Relaxed crystal structures

UZrO4 (P4/mmm), relaxed in r2SCAN:
{"group": "P4/mmm", "cell": {"a": 3.726, "c": 5.316}, "sites": [["U", "1a", 0, 0, 0], ["Zr", "1d", 0.5, 0.5, 0.5], ["O", "4i", 0, 0.5, 0.2636]]}

U2TiO6 (P2/c), relaxed in r2SCAN:
{"group": "P2/c", "cell": {"a": 8.503, "b": 5.423, "c": 5.363, "beta": 113.16}, "sites": [["U", "4g", 0.1775, 0.7565, 0.1165], ["Ti", "2f", 0.5, 0.3159, 0.25], ["O", "4g", 0.3506, 0.4452, 0.4253], ["O", "4g", 0.3351, 0.0867, 0.048], ["O", "2e", 0, 0.0339, 0.25], ["O", "2e", 0, 0.5324, 0.25]]}

UTiO4 (C2/c), relaxed in r2SCAN:
{"group": "I2/c", "cell": {"a": 5.333, "b": 11.023, "c": 4.995, "beta": 96.85}, "sites": [["U", "4e", 0, 0.6335, 0.25], ["Ti", "4e", 0, 0.0929, 0.25], ["O", "8f", 0.2434, 0.0332, 0.029], ["O", "8f", 0.1508, 0.2042, 0.4987]]}

U2TiO6 (C2/c), relaxed in r2SCAN:
{"group": "C2/c", "cell": {"a": 15.641, "b": 5.455, "c": 5.353, "beta": 94.65}, "sites": [["U", "8f", 0.1613, 0.2411, 0.2273], ["Ti", "4e", 0, 0.6854, 0.25], ["O", "8f", 0.0741, 0.4297, 0.4882], ["O", "8f", 0.0811, 0.0945, 0.8822], ["O", "8f", 0.2499, 0.0013, 0.5264]]}

UO2 (Cmce), relaxed in r2SCAN:
{"group": "Cmce", "cell": {"a": 5.514, "b": 5.458, "c": 5.427}, "sites": [["U", "4a", 0, 0, 0], ["O", "8e", 0.25, 0.2721, 0.25]]}

UTiO4 (C2/c), relaxed in r2SCAN:
{"group": "C2/c", "cell": {"a": 12.162, "b": 5.426, "c": 5.216, "beta": 122.46}, "sites": [["U", "4d", 0.25, 0.25, 0.5], ["Ti", "4e", 0, 0.6905, 0.25], ["O", "8f", 0.112, 0.4311, 0.6066], ["O", "8f", 0.1241, 0.0915, 0.0265]]}

U2TiO6 (C2/c), relaxed in r2SCAN+U:
{"group": "C2/c", "cell": {"a": 15.682, "b": 5.471, "c": 5.369, "beta": 94.66}, "sites": [["U", "8f", 0.1615, 0.2414, 0.2275], ["Ti", "4e", 0, 0.6847, 0.25], ["O", "8f", 0.0737, 0.4298, 0.4881], ["O", "8f", 0.0813, 0.0961, 0.8818], ["O", "8f", 0.2504, 0.0015, 0.5266]]}
